Relaxed structures: Pm-3m NbRh3(100) on Pm-3m NiAl(110)

3 cells of NbRh3(100) on 4 of NiAl(110), with [011] along [001]; the film is strained by +4.7% and −1.3% in the plane and −1.5% along its normal. The learned potential PET-MAD placed the film on the substrate, for up to three pairs of terminations. DFT then relaxed up to 6 Å on each side of the interface, with the rest of the substrate held and the rest of the film rigid, and the same atoms of each slab alone.

The interface (24 Al, 9 Nb, 24 Ni and 27 Rh atoms), relaxed in r2SCAN+rVV10:
84
Lattice="-5.7145 0 0 -2.8572 -8.0815 0 0 0 35.84" pbc="T T F"
Al -7.144 -8.078 7.109
Al -4.286 -8.078 7.109
Al -4.286 -4.037 7.109
Al -1.429 -4.037 7.109
Ni -5.715 -6.059 7.247
Ni -2.857 -6.059 7.247
Ni -5.715 -2.018 7.247
Ni -2.857 -2.018 7.247
Al -7.144 -6.061 9.169
Al -4.287 -6.061 9.169
Ni -5.715 -4.041 9.224
Ni -2.858 -4.041 9.224
Al -4.287 -2.02 9.169
Al -1.429 -2.02 9.169
Ni -2.858 0 9.224
Ni -0.001 0 9.224
Ni -5.714 -6.061 11.192
Ni -2.857 -6.061 11.192
Al -4.286 -4.041 11.201
Al -1.429 -4.041 11.201
Ni -5.714 -2.021 11.192
Ni -2.857 -2.021 11.192
Al -4.286 0 11.201
Al -1.429 0 11.201
Ni -8.567 -8.078 13.209
Ni -5.72 -8.079 13.21
Ni -5.72 -4.04 13.209
Ni -2.853 -4.039 13.21
Al -4.287 -2.019 13.212
Al -1.428 -2.018 13.212
Al -7.144 -6.059 13.278
Al -4.286 -6.059 13.278
Al -7.144 -8.061 15.242
Al -4.285 -8.067 15.208
Al -7.143 -4.052 15.241
Al -4.288 -4.046 15.207
Ni -5.715 -2.015 15.224
Ni -2.858 -2.015 15.219
Ni -5.714 -6.058 15.415
Ni -2.859 -6.055 15.414
Ni -5.678 -3.975 17.129
Ni -2.898 -3.975 17.129
Ni -2.817 -0.053 17.132
Ni -0.039 -0.052 17.131
Al -4.287 -1.995 17.272
Al -1.431 -2.034 17.272
Al -7.146 -6.053 17.616
Al -4.288 -6.053 17.611
Rh -5.717 -2.006 19.32
Rh -2.861 -2.006 19.317
Rh -5.732 -7.385 19.449
Rh -2.848 -7.385 19.445
Rh -5.734 -4.712 19.445
Rh -2.851 -4.712 19.449
Nb -4.293 -6.048 21.18
Rh -4.29 -3.346 21.236
Nb -1.433 -3.331 21.189
Nb -4.291 -0.683 21.192
Rh -1.432 -0.668 21.237
Rh -7.148 -6.048 21.271
Rh -2.862 -2.007 23.149
Rh -5.716 -7.401 23.157
Rh -2.863 -7.398 23.156
Rh -5.718 -4.697 23.156
Rh -2.865 -4.696 23.157
Rh -5.719 -2.008 23.153
Rh -7.146 -6.049 25.038
Nb -4.293 -6.046 24.99
Rh -4.289 -3.356 25.038
Nb -1.435 -3.352 24.99
Nb -4.293 -0.658 24.99
Rh -1.431 -0.662 25.038
Rh -5.72 -7.396 26.96
Rh -2.863 -7.396 26.96
Rh -5.72 -4.702 26.96
Rh -2.862 -4.702 26.96
Rh -5.72 -2.008 26.96
Rh -2.863 -2.009 26.96
Nb -4.287 -6.045 28.708
Nb -1.43 -3.351 28.708
Nb -4.287 -0.658 28.708
Rh -7.149 -6.051 28.794
Rh -4.291 -3.357 28.794
Rh -1.434 -0.663 28.794

The strained slab of Pm-3m NbRh3(100) alone (9 Nb and 27 Rh atoms), relaxed in r2SCAN+rVV10:
36
Lattice="-5.7145 0 0 -2.8572 -8.0815 0 0 0 22.4" pbc="T T F"
Rh -5.724 -7.39 6.503
Rh -2.867 -7.39 6.501
Rh -5.725 -4.696 6.501
Rh -2.867 -4.696 6.503
Rh -5.724 -2.002 6.503
Rh -2.867 -2.002 6.501
Nb -4.296 -6.043 8.207
Nb -1.439 -3.349 8.207
Nb -4.296 -0.655 8.207
Rh -7.153 -6.043 8.314
Rh -4.296 -3.349 8.314
Rh -1.439 -0.655 8.314
Rh -5.724 -7.39 10.208
Rh -2.867 -7.39 10.209
Rh -5.725 -4.696 10.209
Rh -2.867 -4.697 10.208
Rh -5.724 -2.003 10.208
Rh -2.867 -2.002 10.209
Nb -4.298 -6.041 12.047
Nb -1.44 -3.347 12.047
Nb -4.298 -0.653 12.047
Rh -7.151 -6.045 12.095
Rh -4.294 -3.351 12.095
Rh -1.437 -0.657 12.095
Rh -5.725 -7.391 14.018
Rh -2.868 -7.392 14.017
Rh -5.725 -4.698 14.017
Rh -2.868 -4.697 14.018
Rh -5.725 -2.003 14.018
Rh -2.868 -2.004 14.017
Nb -4.292 -6.04 15.765
Nb -1.435 -3.347 15.765
Nb -4.292 -0.653 15.765
Rh -7.154 -6.046 15.851
Rh -4.297 -3.352 15.851
Rh -1.44 -0.658 15.851

The interface (24 Al, 9 Nb, 24 Ni and 27 Rh atoms), relaxed in r2SCAN+rVV10:
84
Lattice="-5.7145 0 0 -2.8572 -8.0815 0 0 0 35.84" pbc="T T F"
Al -7.144 -8.078 7.084
Al -4.286 -8.078 7.084
Al -4.286 -4.037 7.084
Al -1.429 -4.037 7.084
Ni -5.715 -6.059 7.222
Ni -2.857 -6.059 7.222
Ni -5.715 -2.018 7.222
Ni -2.857 -2.018 7.222
Al -7.144 -6.061 9.145
Al -4.287 -6.061 9.145
Al -4.287 -2.02 9.145
Al -1.429 -2.02 9.145
Ni -5.715 -4.041 9.199
Ni -2.858 -4.041 9.199
Ni -2.858 0 9.199
Ni -0.001 0 9.199
Ni -5.714 -6.061 11.168
Ni -2.857 -6.061 11.168
Al -4.286 -4.041 11.176
Al -1.429 -4.041 11.176
Ni -5.714 -2.021 11.168
Ni -2.857 -2.021 11.168
Al -4.286 0 11.176
Al -1.429 0 11.176
Ni -5.716 -8.072 13.182
Ni -2.86 -8.078 13.197
Al -7.139 -6.06 13.181
Al -4.292 -6.06 13.181
Ni -5.716 -4.048 13.182
Ni -2.857 -4.043 13.197
Al -4.287 -2.019 13.241
Al -1.43 -2.019 13.242
Ni -5.716 -6.058 15.21
Ni -2.859 -6.058 15.173
Al -7.133 -4.022 15.207
Al -4.298 -4.022 15.207
Al -4.278 -0.014 15.206
Al -1.442 -0.014 15.207
Ni -5.718 -1.994 15.363
Ni -2.858 -2.042 15.363
Ni -5.719 -7.951 17.149
Ni -2.86 -8.041 17.159
Al -7.193 -6.057 17.194
Al -4.242 -6.059 17.195
Ni -5.715 -4.165 17.151
Ni -2.859 -4.074 17.161
Al -4.291 -2.016 17.475
Al -1.433 -2.017 17.477
Rh -2.864 -6.055 19.314
Rh -5.73 -3.259 19.446
Rh -2.864 -0.77 19.446
Nb -5.721 -6.054 19.56
Nb -2.874 -3.378 19.593
Nb -5.72 -0.652 19.593
Rh -7.142 -7.393 21.303
Rh -4.306 -7.392 21.298
Rh -7.141 -4.718 21.298
Rh -4.305 -4.717 21.305
Rh -4.297 -2.014 21.375
Rh -1.44 -2.014 21.386
Rh -2.867 -6.055 23.242
Nb -5.726 -6.055 23.294
Rh -5.722 -3.368 23.257
Nb -2.866 -3.362 23.294
Nb -5.725 -0.666 23.294
Rh -2.87 -0.66 23.257
Rh -7.154 -7.402 25.142
Rh -4.296 -7.402 25.14
Rh -7.153 -4.708 25.14
Rh -4.297 -4.708 25.142
Rh -4.296 -2.014 25.14
Rh -1.44 -2.014 25.142
Rh -2.868 -6.056 27.044
Rh -5.726 -3.363 27.044
Rh -2.868 -0.669 27.044
Nb -5.721 -6.055 27.098
Nb -2.863 -3.361 27.098
Nb -5.721 -0.667 27.098
Rh -7.148 -7.403 28.81
Rh -4.295 -7.405 28.81
Rh -7.152 -4.711 28.81
Rh -4.291 -4.71 28.81
Rh -4.295 -2.017 28.81
Rh -1.434 -2.016 28.81

The strained slab of Pm-3m NbRh3(100) alone (9 Nb and 27 Rh atoms), relaxed in r2SCAN+rVV10:
36
Lattice="-5.7145 0 0 -2.8572 -8.0815 0 0 0 22.4" pbc="T T F"
Rh -2.878 -6.054 6.493
Rh -5.745 -3.36 6.493
Rh -2.881 -0.666 6.493
Nb -5.732 -6.053 6.663
Nb -2.866 -3.359 6.662
Nb -5.729 -0.665 6.663
Rh -7.162 -7.4 8.363
Rh -4.305 -7.401 8.357
Rh -7.163 -4.707 8.36
Rh -4.305 -4.706 8.36
Rh -4.306 -2.014 8.357
Rh -1.448 -2.012 8.364
Nb -5.731 -6.053 10.342
Rh -2.876 -6.053 10.291
Rh -5.732 -3.359 10.291
Nb -2.876 -3.36 10.342
Nb -5.731 -0.665 10.342
Rh -2.876 -0.666 10.291
Rh -7.162 -7.4 12.182
Rh -4.304 -7.4 12.18
Rh -7.161 -4.706 12.18
Rh -4.305 -4.706 12.182
Rh -4.304 -2.012 12.18
Rh -1.448 -2.012 12.182
Nb -5.729 -6.053 14.139
Rh -2.877 -6.055 14.085
Rh -5.734 -3.361 14.085
Nb -2.872 -3.36 14.139
Nb -5.729 -0.666 14.139
Rh -2.877 -0.667 14.085
Rh -7.157 -7.402 15.851
Rh -4.303 -7.403 15.851
Rh -7.16 -4.709 15.851
Rh -4.299 -4.708 15.851
Rh -4.303 -2.015 15.851
Rh -1.442 -2.014 15.851
